Relaxed point defects in CuAlSSe (Cc)

Each is one defect in a periodic cell, named by the atoms that it adds and removes. Nearby atoms may have rearranged, and its site needn't be the most stable one. Unless it was free, the lattice is the bulk crystal's, which may come from another functional.

One S vacancy (Al12Cu12S11Se12, charge +2), loosely relaxed in r2SCAN:
47
Lattice="3.826 -7.6982 5.3579 -3.826 -7.6982 -5.3579 7.7221 -3.8491 -5.4083" pbc="T T T"
S 3.027 -10.542 -9.511
Cu 2.947 -12.293 -8.104
S 4.81 -8.781 -6.783
Se 4.887 -12.562 -6.716
Se 1.086 -8.793 -6.723
Cu 5.36 -6.889 -5.845
Cu 0.759 -10.848 -5.458
Cu 4.714 -14.598 -5.379
Al 4.922 -10.576 -5.413
Se 2.857 -10.541 -4.18
Se 6.755 -14.432 -4.072
S 2.889 -14.393 -4.035
S -0.967 -10.552 -4.018
S 6.723 -10.566 -4.048
Se 6.749 -6.708 -3.982
Se -0.799 -6.673 -3.867
Al 6.849 -16.417 -2.813
Al 2.905 -12.465 -2.82
Cu -1.051 -12.389 -2.657
Cu 6.596 -12.428 -2.729
Al -0.872 -8.742 -2.661
Al 6.833 -8.741 -2.718
Cu 2.856 -16.195 -2.601
Cu -1.025 -4.531 -2.556
Cu 2.833 -9.12 -2.333
Al 3.079 -4.096 -2.144
S 4.706 -12.589 -1.446
Se 0.998 -12.482 -1.371
Se 8.637 -12.498 -1.395
S 8.661 -8.717 -1.385
S 4.963 -4.951 -1.411
S 0.944 -8.682 -1.301
Se 4.885 -8.699 -1.343
Se 1.018 -4.789 -1.271
Al 3.906 -14.521 -0.65
Cu 4.638 -10.771 -0.064
Cu 1.155 -14.504 -0.04
Al 1.023 -10.53 0.022
Al 8.778 -10.536 -0.033
Al 4.863 -6.746 0.011
Cu 0.864 -6.872 0.074
Al 0.963 -2.812 0.08
S 2.874 -10.519 1.341
Se 6.729 -10.549 1.257
Se 2.904 -6.707 1.34
Al 2.911 -8.68 2.679
S 4.766 -8.708 4.035

One S vacancy (Al12Cu12S11Se12, charge -2), loosely relaxed in r2SCAN:
47
Lattice="3.826 -7.6982 5.3579 -3.826 -7.6982 -5.3579 7.7221 -3.8491 -5.4083" pbc="T T T"
S 2.95 -10.6 -9.456
Al 2.989 -8.76 -8.101
Se 0.923 -8.735 -6.929
S 4.804 -8.677 -6.751
Se 4.93 -12.489 -6.747
Al 1.351 -6.729 -5.576
Cu 4.757 -14.555 -5.403
Al 4.909 -10.488 -5.419
Cu 0.94 -10.58 -5.34
Cu 3.518 -6.628 -4.757
Se 6.813 -14.45 -4.098
S 6.766 -10.548 -4.078
Se 6.739 -6.767 -4.091
Se -0.769 -6.732 -4.144
S 2.91 -14.394 -4.035
S -0.955 -10.53 -4.021
Se 2.968 -10.392 -4.014
Al 2.946 -12.463 -2.793
Cu -1.054 -12.397 -2.678
Cu 6.678 -12.397 -2.715
Al 6.842 -8.707 -2.728
Al -0.828 -8.64 -2.741
Cu 3.005 -7.821 -2.671
Al 3.151 -5.366 -2.668
Cu -1.04 -4.774 -2.662
Cu 6.662 -4.763 -2.692
S 4.748 -12.508 -1.491
Se 1.001 -12.489 -1.378
S 8.66 -8.753 -1.355
S 1.044 -8.665 -1.425
Se 1.054 -4.814 -1.377
Se 8.666 -12.606 -1.308
Se 4.918 -8.702 -1.304
S 4.898 -4.791 -1.217
Al 1.062 -10.499 -0.052
Cu 0.941 -14.567 -0.004
Cu 4.745 -10.775 0.003
Al 8.692 -10.616 -0.01
Cu 0.891 -6.83 -0.035
Al 4.921 -6.69 -0.02
Al 1.015 -2.881 -0.003
S 2.868 -10.565 1.329
Se 2.922 -6.767 1.348
Se 6.761 -10.863 1.353
Cu 6.531 -8.695 2.512
Al 2.895 -8.749 2.711
S 4.77 -8.735 3.993

One S vacancy (Al12Cu12S11Se12, charge +1, atomic moments summing to 0.5 μB), loosely relaxed in r2SCAN:
47
Lattice="3.826 -7.6982 5.3579 -3.826 -7.6982 -5.3579 7.7221 -3.8491 -5.4083" pbc="T T T"
S 3.028 -10.544 -9.494
Cu 2.956 -12.298 -8.092
Al 3.014 -8.733 -8.137
S 4.824 -8.787 -6.765
Se 4.909 -12.562 -6.722
Se 1.094 -8.801 -6.733
Cu 5.308 -6.891 -5.816
Cu 0.767 -10.823 -5.47
Cu 4.737 -14.607 -5.402
Al 4.89 -10.59 -5.39
S 2.885 -14.448 -4.103
Se 2.851 -10.675 -4.116
S 6.741 -10.55 -4.085
Se 6.75 -14.432 -4.047
S -0.975 -10.529 -4.026
Se 6.729 -6.715 -3.968
Se -0.752 -6.666 -3.843
Cu 2.827 -16.278 -2.678
Al 2.929 -12.629 -2.698
Cu -1.06 -12.363 -2.666
Cu 6.621 -12.399 -2.744
Al 6.825 -8.753 -2.719
Al -0.851 -8.704 -2.666
Cu -1.007 -4.557 -2.555
Cu 2.817 -9.133 -2.36
Al 3.124 -3.972 -2.118
S 4.8 -12.513 -1.414
Se 8.652 -12.498 -1.407
Se 4.855 -8.677 -1.38
S 8.655 -8.733 -1.395
S 4.963 -4.936 -1.416
Se 0.941 -12.464 -1.344
S 0.953 -8.675 -1.282
Se 1.061 -4.735 -1.273
Al 3.766 -14.473 -0.767
Cu 4.602 -10.708 -0.072
Cu 1.167 -14.507 -0.006
Al 0.999 -10.533 0.028
Al 8.8 -10.544 -0.032
Al 4.861 -6.735 -0.008
Cu 0.9 -6.833 0.052
Al 0.942 -2.791 0.095
Se 6.729 -10.606 1.196
S 2.855 -10.52 1.352
Se 2.916 -6.705 1.356
Al 2.934 -8.687 2.686
S 4.753 -8.72 4.044

One S vacancy (Al12Cu12S11Se12, charge -1, atomic moments summing to 0.6 μB), loosely relaxed in r2SCAN:
47
Lattice="3.826 -7.6982 5.3579 -3.826 -7.6982 -5.3579 7.7221 -3.8491 -5.4083" pbc="T T T"
S 2.95 -10.586 -9.453
Al 3.016 -8.741 -8.113
Se 4.905 -12.494 -6.765
Se 0.998 -8.715 -6.836
S 4.799 -8.646 -6.715
Cu 4.753 -14.551 -5.402
Al 4.898 -10.502 -5.423
Al 1.371 -6.767 -5.422
Cu 0.93 -10.654 -5.341
Cu 3.786 -6.607 -4.854
Se 6.818 -14.434 -4.11
S 6.749 -10.556 -4.078
Se 6.706 -6.779 -4.119
Se -0.762 -6.728 -4.106
S 2.916 -14.409 -4.021
S -0.97 -10.545 -4.025
Se 2.962 -10.453 -4.006
Cu 2.903 -7.846 -2.929
Al 2.993 -12.509 -2.728
Cu -1.057 -12.401 -2.667
Cu 6.661 -12.399 -2.721
Al -0.845 -8.664 -2.733
Al 6.8 -8.712 -2.731
Al 3.125 -5.269 -2.75
Cu 6.646 -4.769 -2.717
Cu -1.044 -4.748 -2.636
S 1.052 -8.653 -1.457
S 4.805 -12.559 -1.397
Se 1.012 -12.488 -1.373
S 8.63 -8.738 -1.368
Se 4.812 -8.646 -1.38
Se 1.063 -4.855 -1.391
Se 8.636 -12.611 -1.282
S 4.859 -4.84 -1.266
Al 1.077 -10.488 -0.063
Cu 0.946 -14.545 -0.005
Cu 4.742 -10.716 -0.026
Al 8.696 -10.584 -0.014
Cu 0.881 -6.856 -0.019
Al 4.901 -6.699 0.015
Al 1.013 -2.9 -0.021
S 2.872 -10.564 1.334
Se 6.758 -10.777 1.356
Se 2.9 -6.779 1.377
Cu 6.586 -8.654 2.601
Al 2.895 -8.768 2.727
S 4.768 -8.733 4.016

One S vacancy (Al12Cu12S11Se12, charge -3, atomic moments summing to 0.5 μB), loosely relaxed in r2SCAN:
47
Lattice="3.826 -7.6982 5.3579 -3.826 -7.6982 -5.3579 7.7221 -3.8491 -5.4083" pbc="T T T"
S 2.895 -10.63 -9.462
Al 2.992 -8.808 -8.093
Se 0.971 -8.737 -6.859
Se 4.91 -12.542 -6.764
S 4.837 -8.778 -6.796
Cu 4.763 -14.587 -5.407
Al 4.908 -10.558 -5.421
Cu 0.987 -10.546 -5.243
Al 1.522 -6.957 -5.232
Cu 3.857 -6.395 -4.765
Se 6.806 -14.492 -4.081
S 6.778 -10.581 -4.09
Se 6.689 -6.779 -4.104
Se -0.833 -6.747 -4.139
S 2.924 -14.441 -4.03
S -0.968 -10.526 -4.013
Se 3.04 -10.54 -3.953
Cu 2.648 -7.536 -3.037
Al 3.053 -12.571 -2.703
Cu -1.052 -12.399 -2.679
Cu 6.625 -12.406 -2.698
Al 6.782 -8.728 -2.74
Al -0.833 -8.644 -2.733
Al 3.256 -5.202 -2.748
Cu -0.985 -4.777 -2.675
Cu 6.606 -4.785 -2.689
Se 1.018 -12.504 -1.387
S 8.629 -8.763 -1.39
S 1.041 -8.673 -1.443
Se 4.788 -8.616 -1.43
Se 1.092 -4.783 -1.378
S 4.815 -12.665 -1.34
Se 8.656 -12.615 -1.327
S 4.906 -4.743 -1.152
Cu 4.715 -10.708 -0.129
Al 1.042 -10.506 -0.066
Cu 0.909 -6.825 -0.064
Cu 0.895 -14.549 0.005
Al 8.641 -10.617 -0.02
Al 4.927 -6.676 -0.025
Al 0.987 -2.879 0.006
Se 6.69 -10.686 1.317
S 2.864 -10.566 1.303
Se 2.934 -6.756 1.338
Cu 6.551 -8.648 2.605
Al 2.891 -8.747 2.681
S 4.737 -8.722 4.013

One Se vacancy (Al12Cu12S12Se11, charge +2), relaxed in r2SCAN:
47
Lattice="3.826 -7.6982 5.3579 -3.826 -7.6982 -5.3579 7.7221 -3.8491 -5.4083" pbc="T T T"
S 2.937 -10.509 -9.545
Cu 2.874 -12.229 -8.019
Al 2.884 -9.562 -7.543
Se 0.909 -8.577 -6.836
Se 4.927 -12.482 -6.71
S 4.787 -8.746 -6.686
Cu 4.344 -14.524 -5.71
Cu 0.991 -10.598 -5.506
Al 4.999 -10.531 -5.306
Cu 4.733 -6.889 -5.321
Al 1.075 -6.708 -5.341
S 2.864 -14.474 -4.071
Se 2.953 -10.621 -4.05
S -0.901 -10.532 -4.091
S 6.83 -10.505 -4.019
S 2.884 -6.78 -3.992
Se -0.916 -6.721 -4.027
Se 6.787 -6.647 -4.028
Al 2.943 -12.647 -2.766
Cu -1.022 -12.319 -2.697
Al -0.865 -8.724 -2.744
Al 6.861 -8.639 -2.72
Al 2.925 -4.886 -2.715
Cu 2.744 -8.68 -2.582
Cu -1.091 -4.772 -2.629
Cu 6.616 -11.993 -2.399
S 4.761 -12.599 -1.383
Se 8.665 -12.577 -1.385
Se 1.016 -12.452 -1.372
Se 4.857 -8.655 -1.378
S 8.707 -8.708 -1.389
Se 0.963 -4.769 -1.353
S 4.785 -4.845 -1.393
S 0.882 -8.579 -1.288
Al 1.904 -10.412 -0.586
Cu 4.565 -10.713 -0.077
Al 8.672 -10.577 -0.066
Cu 0.947 -14.518 -0.025
Cu 0.932 -6.733 0.032
Al 4.844 -6.678 -0.034
Al 1.03 -2.8 -0.009
Se 6.681 -10.642 1.247
S 2.827 -10.57 1.429
Se 2.917 -6.691 1.358
Cu 6.497 -8.648 2.582
Al 2.927 -8.669 2.674
S 4.753 -8.663 4.012

One Se vacancy (Al12Cu12S12Se11, charge -2), relaxed in r2SCAN:
47
Lattice="3.826 -7.6982 5.3579 -3.826 -7.6982 -5.3579 7.7221 -3.8491 -5.4083" pbc="T T T"
S 3.093 -10.652 -9.385
Cu 2.937 -12.457 -7.994
S 4.66 -8.639 -6.901
Se 1.109 -8.631 -6.771
Se 4.919 -12.603 -6.616
Al 4.814 -10.458 -5.57
Cu 4.685 -6.818 -5.529
Cu 0.92 -10.637 -5.417
Al 1.065 -6.753 -5.379
Cu 4.851 -15.397 -4.839
S 6.672 -10.514 -4.186
S 2.887 -14.383 -4.055
S -0.938 -10.512 -4.068
Se 6.734 -6.697 -4.147
Se 2.93 -10.558 -4.045
Se -0.877 -6.748 -3.98
S 2.902 -6.717 -4.023
Al 6.637 -16.082 -3.415
Cu -0.957 -12.392 -2.758
Al 6.783 -8.689 -2.847
Cu 2.863 -16.232 -2.653
Al 2.94 -12.545 -2.711
Al 2.974 -4.849 -2.727
Al -0.877 -8.73 -2.615
Cu 2.707 -8.557 -2.61
Cu -1.104 -4.661 -2.628
Cu 6.661 -11.988 -2.497
S 8.642 -8.671 -1.617
S 4.802 -12.589 -1.382
Se 4.857 -8.656 -1.403
S 4.815 -4.844 -1.378
Se 1.002 -12.514 -1.328
Se 8.703 -12.348 -1.333
Se 1.011 -4.825 -1.348
S 0.897 -8.87 -1.219
Cu 0.96 -14.586 -0.05
Cu 4.758 -10.718 -0.04
Cu 0.863 -6.919 -0.047
Al 4.892 -6.687 -0.045
Al 1.033 -2.836 -0.018
Al 8.894 -10.173 0.132
Al 0.768 -10.731 0.411
Se 6.78 -10.569 1.306
S 2.927 -10.543 1.33
Se 2.911 -6.755 1.29
Al 2.913 -8.724 2.676
S 4.788 -8.731 3.97

One Se vacancy (Al12Cu12S12Se11, charge +1, atomic moments summing to 0.5 μB), relaxed in r2SCAN:
47
Lattice="3.826 -7.6982 5.3579 -3.826 -7.6982 -5.3579 7.7221 -3.8491 -5.4083" pbc="T T T"
S 2.938 -10.495 -9.497
Cu 2.89 -12.273 -8.009
Al 2.881 -9.734 -7.359
Se 0.919 -8.536 -6.861
Se 4.953 -12.514 -6.701
S 4.812 -8.707 -6.72
Cu 4.336 -14.538 -5.676
Cu 0.984 -10.577 -5.544
Al 4.958 -10.507 -5.362
Cu 4.744 -6.879 -5.338
Al 1.058 -6.718 -5.343
Se 2.93 -10.595 -4.061
S -0.89 -10.537 -4.096
S 2.85 -14.415 -4.047
S 6.785 -10.505 -4.033
S 2.889 -6.757 -4.014
Se -0.93 -6.728 -4.025
Se 6.803 -6.661 -4.038
Al 2.9 -12.587 -2.705
Cu -1.019 -12.321 -2.696
Al -0.845 -8.729 -2.735
Al 6.861 -8.645 -2.724
Al 2.922 -4.877 -2.723
Cu -1.075 -4.739 -2.653
Cu 2.76 -8.64 -2.61
Cu 6.604 -11.975 -2.395
S 4.762 -12.609 -1.373
Se 8.664 -12.556 -1.381
S 8.7 -8.709 -1.386
Se 4.874 -8.627 -1.376
S 4.77 -4.861 -1.396
Se 0.97 -4.778 -1.351
Se 0.966 -12.494 -1.318
S 0.892 -8.584 -1.296
Al 2.035 -10.436 -0.735
Cu 4.59 -10.713 -0.082
Cu 0.904 -14.567 -0.009
Al 8.704 -10.566 -0.035
Cu 0.901 -6.75 0.04
Al 4.841 -6.668 -0.021
Al 1.045 -2.807 -0.015
Se 6.694 -10.617 1.258
S 2.807 -10.569 1.392
Se 2.902 -6.703 1.355
Cu 6.506 -8.608 2.582
Al 2.917 -8.699 2.653
S 4.744 -8.685 3.997

One Se vacancy (Al12Cu12S12Se11, charge -1, atomic moments summing to 0.5 μB), loosely relaxed in r2SCAN:
47
Lattice="3.826 -7.6982 5.3579 -3.826 -7.6982 -5.3579 7.7221 -3.8491 -5.4083" pbc="T T T"
S 2.937 -10.517 -9.448
Cu 2.923 -12.354 -8.037
S 4.673 -8.666 -6.924
Se 1.106 -8.625 -6.815
Se 4.911 -12.604 -6.608
Al 4.83 -10.45 -5.526
Cu 0.913 -10.638 -5.423
Cu 4.713 -6.934 -5.445
Al 1.045 -6.758 -5.383
Cu 5.106 -14.83 -4.973
S 2.94 -14.387 -4.053
S 6.707 -10.482 -4.143
Se 6.769 -6.697 -4.089
S -0.941 -10.555 -4.046
Se 2.925 -10.553 -4.043
Se -0.912 -6.779 -3.991
S 2.885 -6.739 -4.018
Al 6.671 -15.963 -3.336
Cu 2.841 -16.224 -2.657
Al 2.946 -12.545 -2.715
Cu -1.025 -12.409 -2.683
Al 6.831 -8.675 -2.744
Al 2.975 -4.873 -2.715
Cu -1.089 -4.682 -2.65
Cu 6.593 -12.047 -2.556
Al -0.882 -8.752 -2.626
Cu 2.722 -8.57 -2.592
S 4.785 -12.584 -1.363
Se 8.665 -12.542 -1.442
S 8.668 -8.692 -1.382
Se 4.865 -8.647 -1.373
Se 1 -4.829 -1.356
S 4.825 -4.843 -1.38
Se 0.997 -12.532 -1.342
S 0.891 -8.858 -1.218
Al 8.773 -10.549 -0.059
Cu 0.886 -14.578 -0.019
Cu 4.76 -10.709 -0.038
Cu 0.877 -6.905 -0.037
Al 4.918 -6.674 -0.023
Al 1.04 -2.849 -0.016
Al 0.792 -10.721 0.299
S 2.906 -10.566 1.305
Se 6.788 -10.587 1.305
Se 2.919 -6.745 1.307
Al 2.955 -8.746 2.627
S 4.78 -8.726 3.985

One Se vacancy (Al12Cu12S12Se11, charge -3, atomic moments summing to 0.4 μB), relaxed in r2SCAN:
47
Lattice="3.826 -7.6982 5.3579 -3.826 -7.6982 -5.3579 7.7221 -3.8491 -5.4083" pbc="T T T"
S 3.044 -10.665 -9.336
Cu 2.926 -12.475 -7.963
S 4.654 -8.651 -6.866
Se 1.079 -8.639 -6.739
Se 4.938 -12.602 -6.622
Al 4.817 -10.475 -5.542
Cu 4.689 -6.838 -5.492
Cu 0.882 -10.649 -5.401
Al 1.014 -6.701 -5.41
Cu 4.822 -15.411 -4.776
Se 2.908 -10.593 -4.059
S -0.981 -10.511 -4.061
S 6.624 -10.497 -4.135
S 2.873 -6.675 -4.054
Se 6.728 -6.707 -4.121
S 2.862 -14.358 -4.01
Se -0.929 -6.726 -4.009
Al 6.633 -16.107 -3.359
Cu 7.696 -12.432 -3.446
Al 6.765 -8.696 -2.805
Cu -0.966 -12.369 -2.697
Cu 2.769 -8.545 -2.728
Al 2.946 -4.846 -2.713
Cu 2.835 -16.218 -2.627
Al 2.883 -12.527 -2.607
Al -0.869 -8.696 -2.648
Cu -1.108 -4.67 -2.602
S 8.619 -8.674 -1.566
S 4.798 -12.604 -1.418
S 0.962 -8.79 -1.379
Se 4.84 -8.663 -1.373
S 4.792 -4.862 -1.364
Se 8.686 -12.335 -1.251
Se 0.999 -4.835 -1.313
Se 0.942 -12.373 -1.217
Cu 0.876 -14.52 -0.065
Cu 4.752 -10.794 -0.04
Cu 0.828 -7.005 0.035
Al 4.878 -6.695 -0.012
Al 1.007 -2.809 -0.035
Al 8.863 -10.214 0.149
Al 0.701 -10.397 0.599
S 2.951 -10.586 1.335
Se 6.75 -10.556 1.337
Se 2.906 -6.736 1.327
Al 2.799 -8.763 2.653
S 4.724 -8.7 3.966

One Al vacancy (Al11Cu12S12Se12, charge -3), loosely relaxed in r2SCAN:
47
Lattice="3.826 -7.6982 5.3579 -3.826 -7.6982 -5.3579 7.7221 -3.8491 -5.4083" pbc="T T T"
S 2.91 -10.557 -9.445
Cu 2.829 -12.384 -8.049
Al 2.867 -8.745 -8.02
S 4.801 -8.696 -6.753
Se 4.866 -12.511 -6.705
Se 1.025 -8.558 -6.672
Cu 0.868 -10.594 -5.467
Cu 4.738 -14.57 -5.365
Al 4.866 -10.5 -5.396
Cu 4.698 -6.869 -5.326
Se 6.784 -14.447 -4.054
Se 2.903 -10.551 -4.053
S 6.752 -10.504 -4.099
Se -0.829 -6.758 -4.09
Se 6.813 -6.721 -4.074
S 2.886 -14.377 -4.023
S -0.952 -10.534 -4.007
S 2.893 -6.695 -4.022
Al 3.009 -4.951 -2.757
Cu 2.909 -16.282 -2.67
Al 3.07 -12.502 -2.669
Cu -1.022 -12.387 -2.661
Cu 6.576 -12.334 -2.724
Al 6.805 -8.693 -2.728
Al -0.914 -8.597 -2.74
Cu 2.805 -8.477 -2.667
Cu -1.088 -4.821 -2.729
S 4.805 -12.569 -1.384
Se 1.016 -12.529 -1.355
Se 8.685 -12.514 -1.407
S 8.649 -8.716 -1.391
Se 1.01 -4.783 -1.376
S 0.93 -8.725 -1.342
Se 4.871 -8.648 -1.336
S 4.808 -4.827 -1.336
Cu 4.687 -10.77 -0.066
Al 1.01 -10.564 -0.01
Al 8.709 -10.562 -0.032
Cu 0.885 -6.832 -0.046
Al 4.914 -6.661 -0.023
Al 1.076 -2.833 -0.022
Cu 0.947 -14.6 0.094
S 2.859 -10.558 1.33
Se 6.747 -10.605 1.302
Se 2.918 -6.741 1.322
Al 2.941 -8.729 2.668
S 4.789 -8.705 3.983

One Al vacancy (Al11Cu12S12Se12, charge -2, atomic moments summing to 0.8 μB), loosely relaxed in r2SCAN:
47
Lattice="3.826 -7.6982 5.3579 -3.826 -7.6982 -5.3579 7.7221 -3.8491 -5.4083" pbc="T T T"
S 2.92 -10.552 -9.428
Cu 2.827 -12.396 -8.055
Al 2.89 -8.721 -8.03
S 4.807 -8.7 -6.755
Se 4.863 -12.507 -6.711
Se 0.984 -8.577 -6.709
Cu 0.892 -10.584 -5.458
Cu 4.739 -14.563 -5.374
Al 4.876 -10.511 -5.394
Cu 4.688 -6.881 -5.336
Se 6.784 -14.437 -4.056
S 6.754 -10.513 -4.092
Se -0.822 -6.754 -4.089
Se 6.8 -6.724 -4.072
S 2.894 -14.381 -4.024
S -0.946 -10.533 -4.013
Se 2.91 -10.546 -4.046
S 2.884 -6.687 -4.038
Cu 2.865 -16.303 -2.691
Al 3.054 -12.51 -2.667
Cu -1.02 -12.384 -2.661
Cu 6.579 -12.345 -2.722
Al 6.812 -8.698 -2.727
Al -0.91 -8.608 -2.733
Cu 2.811 -8.466 -2.686
Al 3.007 -4.959 -2.743
Cu -1.085 -4.817 -2.726
S 4.814 -12.557 -1.383
Se 8.685 -12.517 -1.393
S 8.653 -8.713 -1.386
Se 1.008 -4.79 -1.377
Se 1.016 -12.528 -1.347
S 0.937 -8.718 -1.348
Se 4.862 -8.645 -1.343
S 4.814 -4.82 -1.33
Cu 4.707 -10.756 -0.066
Al 1.015 -10.556 -0.015
Al 8.724 -10.555 -0.032
Cu 0.879 -6.834 -0.044
Al 4.907 -6.662 -0.01
Al 1.065 -2.843 -0.011
Cu 0.958 -14.606 0.111
S 2.865 -10.56 1.33
Se 6.752 -10.61 1.308
Se 2.908 -6.733 1.324
Al 2.93 -8.72 2.667
S 4.773 -8.705 3.996

One interstitial S atom (Al12Cu12S13Se12, charge -2), loosely relaxed in r2SCAN:
49
Lattice="3.826 -7.6982 5.3579 -3.826 -7.6982 -5.3579 7.7221 -3.8491 -5.4083" pbc="T T T"
S 3.115 -10.8 -9.074
Al 3.036 -8.831 -7.971
Se 5.008 -12.486 -6.656
S 4.881 -8.561 -6.69
Se 1.026 -8.68 -6.619
Cu 4.275 -14.518 -5.635
Al 4.925 -10.462 -5.432
Al 1.084 -6.669 -5.369
Cu 4.729 -6.552 -5.434
Cu 0.893 -10.738 -5.331
Se 6.244 -15.45 -4.553
Se 2.964 -10.595 -4.064
S 6.748 -10.488 -4.141
Se 6.766 -6.698 -4.131
S 2.767 -14.422 -4.003
S -0.974 -10.544 -4.042
Se -0.894 -6.735 -4.026
S 2.918 -6.624 -4.039
S 8.222 -13.549 -3.407
Al 6.733 -8.671 -2.854
Cu 2.808 -8.514 -2.751
Al 2.981 -12.573 -2.71
Al -0.819 -8.724 -2.699
Al 3.028 -4.748 -2.738
Cu -1.002 -4.637 -2.716
Cu 2.728 -16.23 -2.547
Cu 6.727 -4.968 -2.478
Cu 6.853 -12.028 -2.444
S 8.542 -8.612 -1.633
S 4.892 -12.632 -1.475
S 1.005 -8.763 -1.392
Se 4.83 -8.674 -1.422
Se 1.054 -4.779 -1.379
Se 1.032 -12.528 -1.338
S 4.794 -4.902 -1.302
Se 8.842 -12.014 -0.989
Cu 5.107 -10.77 -0.149
Cu 0.882 -6.865 -0.102
Al 1.026 -2.786 -0.055
Cu 0.832 -14.628 0.047
Al 4.776 -6.755 0.006
Al 1.156 -10.572 0.113
Al 9.113 -9.97 0.239
S 3.253 -10.658 1.135
Se 2.828 -6.795 1.334
Se 6.94 -10.424 1.375
Al 2.572 -8.906 2.576
Cu 2.809 -4.737 2.644
S 4.613 -8.712 3.957

One interstitial S atom (Al12Cu12S13Se12, charge -1, atomic moments summing to 0.8 μB), loosely relaxed in r2SCAN:
49
Lattice="3.826 -7.6982 5.3579 -3.826 -7.6982 -5.3579 7.7221 -3.8491 -5.4083" pbc="T T T"
S 3.084 -10.804 -9.113
Al 3.016 -8.855 -7.965
Se 4.994 -12.482 -6.671
S 4.879 -8.585 -6.704
Se 1.012 -8.686 -6.635
Cu 4.316 -14.525 -5.627
Al 4.915 -10.473 -5.426
Al 1.078 -6.687 -5.364
Cu 4.738 -6.606 -5.441
Cu 0.89 -10.737 -5.333
Se 6.303 -15.393 -4.54
Se 2.956 -10.582 -4.063
S 6.749 -10.493 -4.133
Se 6.76 -6.705 -4.131
S 2.786 -14.421 -4.008
S -0.973 -10.545 -4.042
Se -0.905 -6.732 -4.035
S 2.917 -6.63 -4.043
S 8.262 -13.511 -3.36
Al 6.729 -8.67 -2.839
Al 2.971 -12.563 -2.724
Cu -0.998 -12.431 -2.716
Al -0.829 -8.719 -2.71
Cu 2.804 -8.511 -2.746
Al 3.025 -4.759 -2.733
Cu -1 -4.642 -2.721
Cu 2.72 -16.234 -2.56
Cu 6.721 -4.96 -2.489
Cu 6.878 -12.04 -2.414
S 8.564 -8.614 -1.63
S 4.887 -12.632 -1.469
S 0.993 -8.74 -1.389
Se 4.824 -8.675 -1.411
Se 1.045 -4.782 -1.383
Se 1.035 -12.527 -1.344
S 4.793 -4.898 -1.303
Se 8.837 -12.054 -0.965
Cu 5.09 -10.775 -0.137
Cu 0.888 -6.849 -0.085
Al 1.031 -2.799 -0.051
Cu 0.825 -14.618 0.04
Al 4.782 -6.746 0.011
Al 1.113 -10.545 0.076
Al 9.101 -9.941 0.222
S 3.209 -10.664 1.12
Se 2.835 -6.797 1.345
Se 6.932 -10.428 1.365
Al 2.642 -8.896 2.592
S 4.622 -8.713 3.965

One interstitial Se atom (Al12Cu12S12Se13, charge -2), loosely relaxed in r2SCAN:
49
Lattice="3.826 -7.6982 5.3579 -3.826 -7.6982 -5.3579 7.7221 -3.8491 -5.4083" pbc="T T T"
S 2.977 -10.706 -9.572
Al 3.18 -8.951 -8.085
Cu 2.871 -12.368 -7.977
Se 5.55 -9.788 -7.596
Se 0.878 -8.953 -7.091
Se 4.746 -12.683 -6.489
S 3.681 -8.131 -6.032
Al 1.601 -7.124 -5.665
Al 4.719 -10.388 -5.456
Cu 4.719 -14.738 -5.317
Cu 0.809 -10.589 -5.287
Cu 4.787 -6.415 -5.089
Se -0.49 -6.871 -4.512
Se 6.815 -14.603 -4.086
S 6.638 -10.496 -4.105
S 2.825 -14.459 -4.044
Se 6.823 -6.713 -3.981
Se 2.864 -10.605 -3.917
S -1.037 -10.336 -3.936
S 2.913 -6.554 -3.74
Cu -0.429 -4.72 -3.317
Cu 6.678 -12.433 -2.915
Al 3.013 -12.644 -2.687
Cu -1.049 -12.273 -2.727
Al 6.787 -8.732 -2.72
Cu 2.732 -8.511 -2.583
Al -1.166 -8.276 -2.642
Al 3.008 -4.708 -2.572
S 4.94 -12.776 -1.5
Se 8.674 -12.508 -1.506
Se 0.998 -12.513 -1.388
S 8.657 -8.762 -1.425
S 0.789 -8.609 -1.373
Se 4.843 -8.702 -1.337
S 4.839 -4.79 -1.263
Se 1.012 -4.703 -1.318
Cu 1.044 -14.586 -0.069
Cu 4.715 -10.987 -0.127
Al 8.75 -10.597 -0.101
Al 0.946 -10.49 -0.117
Cu 0.796 -6.788 0.004
Al 4.849 -6.695 -0.045
Al 1.029 -2.766 0.038
S 2.864 -10.442 1.127
Se 6.725 -10.649 1.174
Se 2.867 -6.673 1.3
Cu 6.471 -8.654 2.535
Al 2.925 -8.698 2.574
S 4.716 -8.725 3.935

One interstitial Se atom (Al12Cu12S12Se13, charge -1, atomic moments summing to 0.8 μB), loosely relaxed in r2SCAN:
49
Lattice="3.826 -7.6982 5.3579 -3.826 -7.6982 -5.3579 7.7221 -3.8491 -5.4083" pbc="T T T"
S 2.937 -10.682 -9.554
Al 3.13 -8.896 -8.125
Cu 2.843 -12.367 -7.996
Se 5.558 -9.738 -7.666
Se 0.868 -8.904 -7.036
Se 4.741 -12.643 -6.525
S 3.765 -8.212 -6.044
Al 1.618 -7.078 -5.638
Al 4.755 -10.404 -5.442
Cu 4.703 -14.7 -5.328
Cu 0.84 -10.61 -5.294
Cu 4.791 -6.458 -5.123
Se -0.537 -6.886 -4.491
Se 6.796 -14.557 -4.09
S 6.658 -10.494 -4.118
S 2.83 -14.457 -4.036
S -1.023 -10.372 -3.957
Se 6.821 -6.715 -3.986
Se 2.878 -10.635 -3.921
S 2.931 -6.601 -3.764
Cu -0.415 -4.742 -3.335
Cu 6.661 -12.41 -2.894
Al 3.01 -12.651 -2.668
Cu -1.048 -12.285 -2.714
Al 6.787 -8.731 -2.722
Al -1.141 -8.365 -2.656
Cu 2.743 -8.56 -2.599
Al 3.02 -4.732 -2.587
S 4.939 -12.754 -1.458
Se 8.659 -12.504 -1.5
Se 0.993 -12.514 -1.375
S 8.65 -8.741 -1.42
S 0.804 -8.616 -1.383
Se 4.843 -8.706 -1.337
S 4.838 -4.804 -1.269
Se 1.025 -4.719 -1.331
Cu 0.994 -14.574 -0.054
Cu 4.704 -10.934 -0.104
Al 8.731 -10.58 -0.11
Al 0.945 -10.49 -0.115
Cu 0.811 -6.796 -0.008
Al 4.849 -6.702 -0.031
Al 1.028 -2.776 0.029
Se 6.726 -10.641 1.202
S 2.855 -10.435 1.15
Se 2.865 -6.667 1.306
Cu 6.473 -8.651 2.549
Al 2.921 -8.677 2.591
S 4.715 -8.717 3.951
